Relaxed surfaces of MgRh2Sn (Fm-3m)

Miller indices refer to the conventional cell with roughly a = 6.3 Å. A slab's termination, or an adsorbate's site, needn't be the most stable one. Unless it was free, the lattice is the bulk crystal's, which may come from another functional.

A (110) slab (7 Mg, 14 Rh and 7 Sn atoms), relaxed in r2SCAN:
28
Lattice="4.4433 0 0 0 6.2838 0 0 0 27.67" pbc="T T F"
Mg 0 0 6.986
Sn 0 3.142 7.046
Rh 2.222 1.643 7.338
Rh 2.222 4.641 7.338
Sn 2.222 0 9.376
Rh 0 1.564 9.408
Mg 2.222 3.142 9.431
Rh 0 4.72 9.408
Mg 0 0 11.598
Rh 2.222 1.563 11.634
Sn 0 3.142 11.594
Rh 2.222 4.721 11.634
Sn 2.222 0 13.835
Rh 0 1.57 13.835
Mg 2.222 3.142 13.835
Rh 0 4.713 13.835
Rh 2.222 1.563 16.036
Rh 2.222 4.721 16.036
Mg 0 0 16.072
Sn 0 3.142 16.075
Mg 2.222 3.142 18.239
Sn 2.222 0 18.294
Rh 0 1.564 18.262
Rh 0 4.72 18.262
Rh 2.222 1.643 20.332
Rh 2.222 4.641 20.332
Sn 0 3.142 20.624
Mg 0 0 20.684

A (331) slab (16 Mg, 32 Rh and 16 Sn atoms), relaxed in r2SCAN:
64
Lattice="8.8866 0 0 2.2217 9.684 0 0 0 25.8728" pbc="T T F"
Mg 2.222 9.601 7.268
Sn 2.223 6.53 7.768
Sn 6.663 6.623 7.825
Rh 4.381 8.025 7.782
Rh 8.949 8.023 7.783
Mg 2.205 3.522 8.442
Mg 6.68 3.535 8.435
Rh 4.447 5.15 8.417
Rh 8.882 5.152 8.398
Rh 4.443 2.048 9.142
Rh 8.886 1.979 9.071
Sn 2.264 0.523 9.231
Sn 6.621 0.523 9.228
Rh 2.222 8.666 9.746
Rh 6.665 8.684 9.687
Mg 4.442 7.132 10.128
Mg 8.888 7.127 10.128
Rh 2.219 5.586 10.432
Rh 6.668 5.579 10.43
Sn 4.441 4.074 10.785
Sn 8.889 4.064 10.761
Rh 2.211 2.536 11.141
Rh 6.676 2.544 11.125
Mg 4.441 1.003 11.514
Mg 8.888 1.005 11.501
Rh 8.895 9.188 11.847
Rh 4.434 9.189 11.854
Sn 2.219 7.634 12.228
Sn 6.668 7.65 12.188
Rh 4.445 6.109 12.595
Rh 8.885 6.105 12.599
Mg 2.219 4.585 12.936
Mg 6.667 4.589 12.937
Rh 4.441 3.065 13.278
Rh 8.888 3.07 13.274
Sn 6.668 1.54 13.645
Sn 2.219 1.524 13.685
Rh 6.674 9.67 14.019
Rh 11.1 9.67 14.026
Mg 4.446 8.171 14.359
Mg 8.885 8.169 14.372
Rh 2.211 6.63 14.748
Rh 6.676 6.638 14.732
Sn 4.446 5.1 15.088
Sn 8.884 5.111 15.111
Rh 2.219 3.595 15.443
Rh 6.668 3.588 15.441
Mg 4.444 2.042 15.745
Mg 8.885 2.047 15.745
Rh 6.665 0.508 16.127
Rh 2.222 0.491 16.186
Sn 2.266 8.652 16.645
Sn 6.623 8.652 16.641
Rh 4.444 7.127 16.73
Rh 8.888 7.196 16.802
Mg 2.207 5.64 17.437
Mg 6.682 5.653 17.431
Rh 4.44 4.024 17.456
Rh 8.891 4.022 17.475
Sn 2.224 2.551 18.047
Rh 4.505 1.149 18.09
Rh 8.825 1.151 18.09
Sn 6.663 2.645 18.104
Mg 8.886 9.257 18.604

A (111) slab (8 Mg, 16 Rh and 8 Sn atoms), relaxed in r2SCAN:
32
Lattice="4.4433 0 0 0 7.6961 0 0 0 28.8518" pbc="T T F"
Mg 0 7.682 7.286
Rh 0 2.489 8.327
Rh 2.222 6.459 8.305
Sn 2.222 1.322 8.936
Sn 0 5.073 8.866
Rh 2.222 3.87 9.882
Rh 0 7.683 9.942
Mg 0 2.569 10.845
Mg 2.222 6.411 10.836
Rh 2.222 1.271 11.724
Rh 0 5.143 11.703
Sn 0 -0.001 12.618
Sn 2.222 3.848 12.571
Rh 0 2.57 13.543
Rh 2.222 6.408 13.536
Mg 2.222 1.289 14.434
Mg 0 5.125 14.418
Rh 0 0.005 15.315
Rh 2.222 3.843 15.309
Sn 2.222 6.414 16.234
Sn 0 2.566 16.281
Rh 2.222 1.27 17.149
Rh 0 5.143 17.128
Mg 0 0.002 18.016
Mg 2.222 3.845 18.006
Rh 2.222 6.426 18.91
Rh 0 2.543 18.97
Sn 0 5.091 19.916
Sn 2.222 1.34 19.986
Rh 2.222 3.924 20.525
Rh 0 7.65 20.547
Mg 2.222 6.428 21.565

A (221) slab (10 Mg, 20 Rh and 10 Sn atoms), relaxed in r2SCAN:
40
Lattice="4.4433 0 0 0 13.33 0 0 0 24.813" pbc="T T F"
Rh 2.222 4.271 7.453
Sn 0 2.919 7.641
Mg 2.222 9.65 7.771
Rh 2.222 1.514 8.392
Rh 0 8.115 8.442
Mg 0 13.241 8.524
Sn 2.222 6.617 8.616
Rh 0 5.181 9.271
Rh 2.222 11.844 9.359
Sn 0 10.41 9.709
Mg 2.222 3.691 9.881
Rh 0 2.173 10.339
Rh 2.222 8.89 10.332
Sn 2.222 0.722 10.867
Mg 0 7.386 10.872
Rh 2.222 5.949 11.349
Rh 0 12.585 11.358
Sn 0 4.441 11.849
Mg 2.222 11.107 11.88
Rh 0 9.633 12.361
Rh 2.222 2.956 12.452
Mg 0 1.483 12.933
Sn 2.222 8.149 12.964
Rh 2.222 0.004 13.455
Rh 0 6.64 13.464
Mg 2.222 5.204 13.941
Sn 0 11.867 13.946
Rh 0 3.699 14.481
Rh 2.222 10.417 14.474
Mg 0 8.898 14.932
Sn 2.222 2.179 15.104
Rh 0 0.745 15.454
Rh 2.222 7.409 15.542
Sn 0 5.973 16.197
Mg 2.222 12.679 16.289
Rh 2.222 4.475 16.371
Rh 0 11.075 16.421
Mg 0 2.939 17.042
Sn 2.222 9.671 17.172
Rh 0 8.318 17.36
